Relaxed structures: F-43m CdS(100) on Pmmm KAuO2(010)

2 cells of CdS(100) on 2 of KAuO2(010), with [001] along [001]; the film is strained by +3.2% and −1.0% in the plane and −1.8% along its normal. The learned potential PET-MAD placed the film on the substrate, for up to three pairs of terminations. DFT then relaxed up to 6 Å on each side of the interface, with the rest of the substrate held and the rest of the film rigid, and the same atoms of each slab alone.

The interface (14 Au, 16 Cd, 14 K, 28 O and 16 S atoms), relaxed in r2SCAN+rVV10:
88
Lattice="0 5.8059 0 -6.0499 0 0 0 0 60.48" pbc="T T F"
K -6.045 5.803 6.986
O -4.54 1.58 8.505
O -1.503 1.58 8.51
Au -3.022 2.902 8.495
O -4.539 4.225 8.509
O -1.505 4.225 8.512
Au -6.046 2.903 8.554
K -3.022 0.001 10.157
K -6.047 0.001 10.34
O -4.537 1.575 12.04
O -1.513 1.575 12.04
Au -3.024 2.904 12.045
Au 0 2.904 12.04
O -4.538 4.232 12.039
O -1.513 4.232 12.039
K -3.025 0 13.79
K 0 0 13.79
O -4.537 1.568 15.55
O -1.512 1.568 15.55
Au -3.025 2.903 15.55
Au 0 2.903 15.55
O -4.537 4.238 15.55
O -1.512 4.238 15.55
K -3.025 0 17.31
K 0 0 17.31
O -4.537 1.568 19.069
O -1.512 1.568 19.069
Au -3.025 2.903 19.069
Au 0 2.903 19.069
O -4.537 4.238 19.069
O -1.512 4.238 19.069
K -3.025 0 20.829
K 0 0 20.829
O -4.537 1.568 22.589
O -1.512 1.568 22.589
Au -3.025 2.903 22.589
Au 0 2.903 22.589
O -4.537 4.238 22.589
O -1.512 4.238 22.589
K -3.025 0 24.348
K 0 0 24.348
O -4.542 1.583 26.029
O -1.515 1.58 26.097
Au -3.03 2.909 26.1
Au -0.002 2.908 26.105
O -4.543 4.238 26.107
O -1.514 4.237 26.177
K -3.037 0.033 27.787
K -0.028 0.015 27.97
O -4.51 1.688 29.285
O -1.506 1.64 29.58
Au -6.023 2.944 29.606
Au -3.005 2.971 29.564
O -4.526 4.28 29.58
O -1.486 4.253 29.959
K -3.336 0.215 31.197
Cd -0.987 3.95 32.252
S -2.802 2.604 33.119
S -5.66 5.705 33.14
Cd -1.231 1.23 34.611
Cd -4.234 4.138 34.59
S -5.74 2.677 36.024
S -2.719 5.568 36.037
Cd -4.228 1.221 37.462
Cd -1.203 4.124 37.462
S -2.715 2.672 38.902
S -5.74 5.575 38.902
Cd -1.203 1.221 40.342
Cd -4.228 4.124 40.342
S -5.74 2.672 41.781
S -2.715 5.575 41.781
Cd -4.228 1.221 43.221
Cd -1.203 4.124 43.221
S -2.715 2.672 44.661
S -5.74 5.575 44.661
Cd -1.203 1.221 46.101
Cd -4.228 4.124 46.101
S -5.74 2.672 47.541
S -2.715 5.575 47.541
Cd -4.228 1.221 48.981
Cd -1.203 4.124 48.981
S -2.714 2.654 50.406
S -5.74 5.593 50.406
Cd -4.226 4.123 51.839
Cd -1.203 1.218 51.895
S -5.89 2.847 53.33
S -2.562 5.396 53.334
Cd -4.23 1.217 53.512

The strained slab of F-43m CdS(100) alone (16 Cd and 16 S atoms), relaxed in r2SCAN+rVV10:
32
Lattice="0 5.8059 0 -6.0499 0 0 0 0 33.6" pbc="T T F"
Cd -1.196 4.128 6.507
S -2.861 2.499 6.69
S -5.583 5.756 6.697
Cd -4.228 4.12 8.13
Cd -1.204 1.221 8.185
S -5.738 2.686 9.62
S -2.713 5.553 9.619
Cd -4.229 1.214 11.043
Cd -1.204 4.117 11.043
S -2.716 2.665 12.483
S -5.741 5.568 12.483
Cd -1.204 1.214 13.923
Cd -4.229 4.117 13.923
S -5.741 2.665 15.363
S -2.716 5.568 15.363
Cd -4.229 1.214 16.803
Cd -1.204 4.117 16.803
S -2.716 2.665 18.243
S -5.741 5.568 18.243
Cd -1.204 1.214 19.683
Cd -4.229 4.117 19.683
S -5.741 2.665 21.122
S -2.716 5.568 21.122
Cd -4.229 1.214 22.562
Cd -1.204 4.117 22.562
S -2.715 2.647 23.988
S -5.741 5.586 23.988
Cd -4.226 4.116 25.421
Cd -1.204 1.211 25.477
S -5.89 2.84 26.912
S -2.563 5.389 26.916
Cd -4.23 1.21 27.093

The interface (14 Au, 16 Cd, 14 K, 28 O and 16 S atoms), relaxed in r2SCAN+rVV10:
88
Lattice="0 5.8059 0 -6.0499 0 0 0 0 64" pbc="T T F"
K -6.045 5.803 7.242
O -4.54 1.58 8.761
O -1.503 1.58 8.765
Au -6.046 2.903 8.81
Au -3.022 2.902 8.751
O -4.539 4.225 8.764
O -1.505 4.225 8.768
K -3.022 0.001 10.413
K -6.047 0.001 10.596
O -4.537 1.575 12.296
O -1.513 1.575 12.295
Au -3.024 2.904 12.3
Au 0 2.904 12.296
O -4.538 4.232 12.295
O -1.513 4.232 12.295
K -3.025 0 14.046
K 0 0 14.046
O -4.537 1.568 15.805
O -1.512 1.568 15.805
Au -3.025 2.903 15.805
Au 0 2.903 15.805
O -4.537 4.238 15.805
O -1.512 4.238 15.805
K -3.025 0 17.565
K 0 0 17.565
O -4.537 1.568 19.325
O -1.512 1.568 19.325
Au -3.025 2.903 19.325
Au 0 2.903 19.325
O -4.537 4.238 19.325
O -1.512 4.238 19.325
K -3.025 0 21.085
K 0 0 21.085
O -4.537 1.568 22.844
O -1.512 1.568 22.844
Au -3.025 2.903 22.844
Au 0 2.903 22.844
O -4.537 4.238 22.844
O -1.512 4.238 22.844
K -3.025 0 24.604
K 0 0 24.604
Au -3.027 2.9 26.348
O -4.54 4.227 26.349
O -1.513 4.227 26.348
O -4.54 1.573 26.351
O -1.514 1.572 26.351
Au -0.002 2.9 26.353
K -3.026 5.8 28.049
K -0.002 5.798 28.24
O -4.537 1.58 29.835
O -1.52 1.579 29.843
Au -3.028 2.893 29.808
O -4.537 4.208 29.839
O -1.52 4.207 29.834
Au -0.004 2.893 29.859
K -3.032 5.795 31.405
S -3.06 2.886 33.261
Cd -1.857 1.818 35.048
Cd -4.272 3.948 35.045
S -0.038 2.883 36.417
S -3.065 5.785 36.356
Cd -4.57 1.393 37.864
Cd -1.56 4.371 37.864
S -3.065 2.882 39.281
S -0.04 5.785 39.281
Cd -1.553 1.43 40.721
Cd -4.578 4.333 40.721
S -0.04 2.882 42.16
S -3.065 5.785 42.16
Cd -4.578 1.43 43.6
Cd -1.553 4.333 43.6
S -3.065 2.882 45.04
S -0.04 5.785 45.04
Cd -1.553 1.43 46.48
Cd -4.578 4.333 46.48
S -0.04 2.882 47.92
S -3.065 5.785 47.92
Cd -4.578 1.43 49.36
Cd -1.553 4.333 49.36
S -3.065 2.882 50.8
S -0.04 5.785 50.8
Cd -1.572 1.441 52.226
Cd -4.559 4.319 52.228
S -0.042 2.882 53.659
S -3.066 5.784 53.691
Cd -4.916 1.091 55.045
Cd -1.214 4.671 55.05
S -0.035 5.782 56.794

The strained slab of F-43m CdS(100) alone (16 Cd and 16 S atoms), relaxed in r2SCAN+rVV10:
32
Lattice="0 5.8059 0 -6.0499 0 0 0 0 38.4" pbc="T T F"
S -3.196 2.737 7.454
Cd -1.85 1.801 9.179
Cd -4.193 4.032 9.186
S -0.03 2.902 10.541
S -3.043 5.798 10.576
Cd -4.606 1.417 11.997
Cd -1.539 4.336 12.011
S -3.065 2.873 13.432
S -0.04 5.776 13.432
Cd -1.553 1.421 14.872
Cd -4.578 4.324 14.872
S -0.04 2.873 16.312
S -3.065 5.776 16.312
Cd -4.578 1.421 17.752
Cd -1.553 4.324 17.752
S -3.065 2.873 19.192
S -0.04 5.776 19.192
Cd -1.553 1.421 20.631
Cd -4.578 4.324 20.631
S -0.04 2.873 22.071
S -3.065 5.776 22.071
Cd -4.578 1.421 23.511
Cd -1.553 4.324 23.511
S -3.065 2.873 24.951
S -0.04 5.776 24.951
Cd -1.572 1.432 26.378
Cd -4.559 4.31 26.38
S -0.042 2.873 27.811
S -3.066 5.775 27.842
Cd -4.916 1.082 29.197
Cd -1.213 4.663 29.201
S -0.034 5.773 30.946
